Relaxed surfaces of Y6GaTe3Se2 (C2/m)

Miller indices refer to the conventional cell with roughly a = 7.3 Å, b = 12.6 Å, c = 7.5 Å, beta = 108.9°. A slab's termination, or an adsorbate's site, needn't be the most stable one. Unless it was free, the lattice is the bulk crystal's, which may come from another functional.

A (10-1) slab (4 Ga, 8 Se, 12 Te and 24 Y atoms), relaxed in r2SCAN+rVV10:
48
Lattice="8.5438 0 0 0 12.5741 0 0 0 24.607" pbc="T T F"
Te 2.211 2.098 7.558
Te 2.155 6.287 7.635
Te 2.211 10.476 7.558
Se 6.438 2.066 7.724
Ga 6.488 6.287 7.704
Se 6.438 10.508 7.724
Y 4.517 4.275 7.918
Y 4.517 8.299 7.918
Y 4.459 0 8.056
Y 8.482 0 8.144
Y 8.436 4.209 8.096
Y 8.436 8.365 8.096
Y 6.524 6.287 10.55
Y 6.599 2.044 10.695
Y 6.599 10.531 10.695
Y 1.933 2.038 10.799
Y 1.933 10.536 10.799
Ga 0.002 0 10.894
Te 4.249 4.142 10.86
Se 0 4.204 10.903
Y 1.992 6.287 10.861
Se 0 8.37 10.903
Te 4.249 8.432 10.86
Te 4.266 0 10.986
Te 6.343 6.287 13.621
Y 0.073 0 13.746
Se 2.064 2.083 13.704
Te 6.36 2.145 13.747
Ga 2.062 6.287 13.713
Te 6.36 10.429 13.747
Se 2.064 10.491 13.704
Y 0.131 4.249 13.808
Y 0.131 8.325 13.808
Y 4.01 4.244 13.912
Y 4.01 8.331 13.912
Y 4.085 0 14.057
Y 2.173 2.078 16.511
Y 2.127 6.287 16.463
Y 2.173 10.496 16.511
Y 6.149 6.287 16.551
Y 6.091 2.012 16.689
Y 6.091 10.562 16.689
Ga 4.12 0 16.903
Se 4.17 4.221 16.883
Se 4.17 8.353 16.883
Te 8.454 0 16.972
Te 8.398 4.189 17.049
Te 8.398 8.385 17.049

A (131) slab (4 Ga, 8 Se, 12 Te and 24 Y atoms), relaxed in r2SCAN+rVV10:
48
Lattice="9.5103 0 0 3.9536 11.2892 0 0 0 24.6218" pbc="T T F"
Te 3.542 1.755 7.627
Te 11.262 5.538 7.574
Te 9.347 9.301 7.577
Ga 7.379 3.649 7.704
Se 5.553 7.436 7.745
Se 13.219 11.164 7.724
Y 10.027 2.699 7.924
Y 8.261 6.322 7.973
Y 6.395 10.174 8.017
Y 6.531 0.937 8.1
Y 4.718 4.621 8.105
Y 12.309 8.407 8.141
Y 7.331 3.61 10.569
Y 5.397 7.402 10.716
Y 13.106 11.077 10.694
Y 11.414 5.686 10.815
Y 9.618 9.36 10.817
Se 6.464 0.85 10.906
Y 3.78 1.867 10.87
Te 10.318 2.734 10.86
Se 4.607 4.619 10.912
Te 8.408 6.512 10.949
Ga 12.259 8.375 10.888
Te 6.629 10.265 10.905
Ga 3.697 1.825 13.734
Te 7.548 3.689 13.672
Se 11.349 5.581 13.71
Se 9.491 9.351 13.715
Te 13.28 11.225 13.717
Y 6.337 0.84 13.805
Y 4.541 4.514 13.806
Te 5.637 7.466 13.761
Y 12.175 8.333 13.752
Y 1.049 2.798 13.906
Y 6.803 10.413 13.928
Y 8.624 6.59 14.052
Y 3.646 1.793 16.481
Y 11.237 5.58 16.517
Y 9.425 9.264 16.521
Y 0.051 0.026 16.605
Y 7.695 3.878 16.649
Y 5.929 7.501 16.698
Se 10.402 2.765 16.877
Ga 8.577 6.551 16.918
Se 6.691 10.325 16.898
Te 6.609 0.9 17.044
Te 4.693 4.663 17.047
Te 12.414 8.446 16.994

A (11-1) slab (2 Ga, 4 Se, 6 Te and 12 Y atoms), relaxed in r2SCAN+rVV10:
24
Lattice="7.2613 0 0 2.4292 8.1912 0 0 0 25.7937" pbc="T T F"
Y 2.168 3.594 7.958
Te 8.338 6.283 8.21
Se 7.178 2.159 8.414
Y 4.878 0.782 9.416
Y 6.076 4.584 9.565
Te 4.813 7.316 10.091
Ga 3.674 3.207 10.195
Y 1.263 1.868 10.999
Y 2.439 5.634 11.084
Te 6.09 0.189 12.027
Se 7.294 4.293 12.077
Y 4.845 2.946 12.833
Y 6.061 6.74 12.961
Se 3.612 5.393 13.717
Te 2.388 1.306 13.767
Y 1.206 4.052 14.71
Y 2.382 7.818 14.795
Ga 7.233 6.479 15.598
Te 6.093 2.37 15.703
Y 4.83 5.102 16.229
Y 3.599 0.712 16.377
Se 3.728 7.527 17.38
Te 2.569 3.403 17.583
Y 8.739 6.092 17.836

A (010) slab (2 Ga, 4 Se, 6 Te and 12 Y atoms), relaxed in r2SCAN+rVV10:
24
Lattice="7.2662 0 0 -2.4112 7.0303 0 0 0 25.8656" pbc="T T F"
Te -1.206 3.515 7.462
Se 3.633 0 7.681
Y 1.202 1.572 7.955
Y 3.653 5.458 7.955
Y 4.919 1.604 9.72
Y -0.064 5.426 9.72
Ga 0 0 9.836
Te 2.428 3.515 9.837
Se 3.633 0 11.826
Y 1.183 1.541 11.894
Te -1.206 3.515 11.907
Y 3.672 5.489 11.894
Se 0 0 14.039
Y 4.816 1.541 13.972
Te 2.428 3.515 13.959
Y 0.039 5.489 13.972
Ga 3.633 0 16.03
Te -1.206 3.515 16.028
Y 1.285 1.604 16.146
Y 3.57 5.426 16.146
Y 4.835 1.572 17.91
Y 0.02 5.458 17.91
Se 0 0 18.185
Te 2.428 3.515 18.403
